Relaxed structures from a DFT study of perovskite SrHfO3 with 1 Mg for Hf and 1 O vacancy in 8 formula units; lowest arrangement found, stress-free

They can include metastable forms, forms that only their symmetry keeps from distorting, and reference structures, such as a clean host or a free molecule. Many lattices were held, and may come from another functional. Learned potentials proposed many of the starting structures, and made any amorphous part.

A crystal, started in the perovskite structure (7 Hf, 1 Mg, 23 O and 8 Sr atoms), relaxed in PBEsol with the lattice free:
39
Lattice="8.1349 -0.0013 -0.0186 -0.0013 8.1217 0.0055 -0.0186 0.0055 8.1228" pbc="T T T"
O 5.918 1.644 0.002
O 2.248 5.887 0.001
O 5.913 6.432 0.019
Sr 7.979 8.061 0.09
Sr 4.034 8.089 0.2
O 1.773 0.014 1.675
O 0.02 2.42 1.818
O 5.708 4.07 1.769
O -0.001 5.76 1.859
Hf 2.042 2.016 2.042
Hf 6.116 2.05 2.036
Hf 6.103 6.092 2.043
Hf 2.041 6.117 2.054
O 4.081 1.677 2.249
O 4.085 6.439 2.227
O 6.464 0.004 2.298
O 2.319 4.052 2.372
Sr 0.055 4.136 3.902
Sr 4.201 4.134 4.041
O 1.847 1.583 4.097
O 6.334 2.421 4.069
O 6.292 5.729 4.06
O 1.871 6.479 4.079
Sr 3.978 8.057 4.107
Sr 8.086 8.032 4.207
O 5.913 0.003 5.667
O 1.666 4.041 5.808
O 4.028 2.115 5.861
O 4.046 5.946 5.912
Hf 1.983 2.194 6.05
Hf 6.11 2.001 6.095
Mg 1.998 5.957 6.06
Hf 6.097 6.113 6.098
O 0.044 1.594 6.322
O -0.002 6.417 6.325
O 6.255 4.042 6.477
Sr 0.117 4.213 8.048
Sr 4.071 4.186 8.008
O 2.292 2.206 8.083

A crystal, started in the perovskite structure (7 Hf, 1 Mg, 23 O and 8 Sr atoms), relaxed in r2SCAN+rVV10 with the lattice free:
39
Lattice="8.143 0.0008 -0.0063 0.0008 8.1203 0.002 -0.0063 0.002 8.1285" pbc="T T T"
O 5.933 1.653 0.006
O 5.958 6.425 0.024
Sr 8.012 8.061 0.09
Sr 4.041 8.078 0.155
O 1.756 0.012 1.727
O 0.021 2.406 1.826
O 5.734 4.069 1.761
O 0.001 5.763 1.892
Hf 2.046 2.012 2.047
Hf 6.121 2.05 2.043
Hf 6.111 6.089 2.049
Hf 2.044 6.117 2.058
O 4.09 6.422 2.199
O 6.454 0.004 2.312
O 4.086 1.692 2.251
O 2.326 4.051 2.341
Sr 0.06 4.141 3.941
O 1.859 1.605 4.104
O 6.333 2.417 4.078
Sr 4.183 4.137 4.062
O 6.266 5.73 4.068
O 1.906 6.448 4.089
Sr 4.016 8.053 4.104
Sr 8.117 8.032 4.188
O 5.958 0.003 5.684
O 1.747 4.042 5.83
O 4.043 2.067 5.881
O 4.055 6.003 5.963
Hf 6.127 1.998 6.104
Hf 2.003 2.185 6.06
Mg 2.012 5.961 6.071
Hf 6.115 6.115 6.107
O 0.054 1.624 6.319
O 0.014 6.387 6.29
O 6.251 4.043 6.471
Sr 4.066 4.187 8.035
O 2.299 2.158 8.092
Sr 0.102 4.204 8.064
O 2.208 5.927 8.127

A crystal, started in the perovskite structure (7 Hf, 1 Mg, 23 O and 8 Sr atoms), relaxed in LDA with the lattice free:
39
Lattice="8.0634 -0.0004 -0.0191 -0.0004 8.0464 0.0062 -0.019 0.0061 8.0507" pbc="T T T"
O 5.852 1.616 0.002
O 5.849 6.386 0.018
Sr 7.901 7.985 0.096
Sr 3.985 8.014 0.202
O 1.746 0.015 1.653
O 0.02 2.416 1.784
O 5.633 4.033 1.752
O -0.001 5.695 1.831
Hf 2.024 1.998 2.025
Hf 6.062 2.032 2.018
Hf 6.048 6.035 2.025
Hf 2.024 6.06 2.037
O 4.046 1.648 2.245
O 4.048 6.399 2.217
O 6.425 0.006 2.282
O 2.308 4.017 2.361
Sr 0.068 4.101 3.86
O 6.296 2.415 4.033
Sr 4.173 4.091 4.005
O 6.246 5.663 4.025
O 1.846 6.42 4.049
O 1.819 1.561 4.06
Sr 3.931 7.982 4.082
Sr 8.012 7.958 4.177
O 5.862 0.004 5.598
O 3.996 2.102 5.789
O 1.646 4.009 5.76
O 4.006 5.89 5.85
Hf 6.06 1.983 6.041
Hf 1.967 2.171 5.997
Mg 1.981 5.907 6.007
Hf 6.043 6.057 6.044
O 0.044 1.57 6.28
O 0.003 6.359 6.279
O 6.199 4.007 6.436
Sr 4.036 4.144 7.925
O 2.295 2.188 8.012
Sr 0.128 4.176 7.964
O 2.22 5.839 8.047
